Relaxed crystal structures

La6UO12 (R-3), relaxed in r2SCAN:
{"group": "R-3", "cell": {"a": 10.479, "c": 9.994}, "sites": [["La", "18f", 0.0437, 0.2533, 0.6465], ["U", "3a", 0, 0, 0], ["O", "18f", 0.0351, 0.2255, 0.4025], ["O", "18f", 0.0404, 0.1892, 0.8934]]}

La2UO6 (Immm), relaxed in r2SCAN:
{"group": "Immm", "cell": {"a": 3.961, "b": 11.502, "c": 5.585}, "sites": [["U", "2a", 0, 0, 0], ["La", "4g", 0, 0.3364, 0], ["O", "4j", 0.5, 0, 0.2207], ["O", "8l", 0, 0.1485, 0.2321]]}

La2UO6 (C2/m), relaxed in r2SCAN:
{"group": "I2/m", "cell": {"a": 3.997, "b": 11.513, "c": 5.584, "beta": 93.72}, "sites": [["U", "2a", 0, 0, 0], ["La", "4g", 0, 0.3349, 0], ["O", "4i", 0.4611, 0, 0.2208], ["O", "8j", -0.0231, 0.149, 0.2321]]}

Ba2LaUO6 (P21/c), relaxed in r2SCAN:
{"group": "P2_1/n", "cell": {"a": 6.284, "b": 6.308, "c": 8.882, "beta": 90.28}, "sites": [["Ba", "4e", 0.5084, 0.5292, 0.2498], ["La", "2c", 0, 0.5, 0], ["U", "2b", 0.5, 0, 0], ["O", "4e", 0.2302, 0.2019, -0.0445], ["O", "4e", 0.2999, 0.7278, -0.0487], ["O", "4e", 0.4139, -0.025, 0.2352]]}

La2UO6 (P-3m1), relaxed in r2SCAN:
{"group": "P-3m1", "cell": {"a": 3.961, "c": 9.559}, "sites": [["U", "1a", 0, 0, 0], ["La", "2d", "1/3", "2/3", 0.3365], ["O", "2c", 0, 0, 0.2041], ["O", "2d", "1/3", "2/3", 0.0534], ["O", "2d", "1/3", "2/3", 0.5942]]}

LaAcUO6 (P3m1), relaxed in r2SCAN:
{"group": "P3m1", "cell": {"a": 4.004, "c": 9.706}, "sites": [["U", "1a", 0, 0, 0], ["La", "1b", "1/3", "2/3", 0.3295], ["Ac", "1c", "2/3", "1/3", 0.6601], ["O", "1a", 0, 0, 0.1995], ["O", "1a", 0, 0, 0.7983], ["O", "1b", "1/3", "2/3", 0.0508], ["O", "1c", "2/3", "1/3", 0.9487], ["O", "1b", "1/3", "2/3", 0.5824], ["O", "1c", "2/3", "1/3", 0.3946]]}

BaLa2U2O10 (R-3m), relaxed in r2SCAN:
{"group": "R-3m", "cell": {"a": 3.967, "c": 48.354}, "sites": [["Ba", "3a", 0, 0, 0], ["La", "6c", 0, 0, 0.1989], ["U", "6c", 0, 0, 0.4013], ["O", "6c", 0, 0, 0.0581], ["O", "6c", 0, 0, 0.1481], ["O", "6c", 0, 0, 0.2549], ["O", "6c", 0, 0, 0.3606], ["O", "6c", 0, 0, 0.4416]]}

RaLa2U2O10 (R-3m), relaxed in r2SCAN:
{"group": "R-3m", "cell": {"a": 3.974, "c": 48.969}, "sites": [["Ra", "3a", 0, 0, 0], ["La", "6c", 0, 0, 0.1985], ["U", "6c", 0, 0, 0.4027], ["O", "6c", 0, 0, 0.0597], ["O", "6c", 0, 0, 0.1483], ["O", "6c", 0, 0, 0.2537], ["O", "6c", 0, 0, 0.3625], ["O", "6c", 0, 0, 0.4425]]}

La2U2O9 (P-3m1), relaxed in r2SCAN:
{"group": "P-3m1", "cell": {"a": 3.894, "c": 13.818}, "sites": [["U", "2c", 0, 0, 0.1484], ["La", "2d", "1/3", "2/3", 0.385], ["O", "1a", 0, 0, 0], ["O", "2c", 0, 0, 0.291], ["O", "2d", "1/3", "2/3", 0.1867], ["O", "2d", "1/3", "2/3", 0.8804], ["O", "2d", "1/3", "2/3", 0.5651]]}

La2U3O12 (P-3m1), relaxed in r2SCAN:
{"group": "P-3m1", "cell": {"a": 3.864, "c": 18.008}, "sites": [["U", "1a", 0, 0, 0], ["U", "2c", 0, 0, 0.2282], ["La", "2d", "1/3", "2/3", 0.411], ["O", "2c", 0, 0, 0.1142], ["O", "2c", 0, 0, 0.338], ["O", "2d", "1/3", "2/3", 0.9768], ["O", "2d", "1/3", "2/3", 0.2581], ["O", "2d", "1/3", "2/3", 0.795], ["O", "2d", "1/3", "2/3", 0.55]]}

La2U2O9 (P-3m1), relaxed in PBEsol:
{"group": "P-3m1", "cell": {"a": 3.866, "c": 13.723}, "sites": [["U", "2c", 0, 0, 0.1493], ["La", "2d", "1/3", "2/3", 0.3855], ["O", "1a", 0, 0, 0], ["O", "2c", 0, 0, 0.293], ["O", "2d", "1/3", "2/3", 0.1879], ["O", "2d", "1/3", "2/3", 0.8801], ["O", "2d", "1/3", "2/3", 0.5644]]}
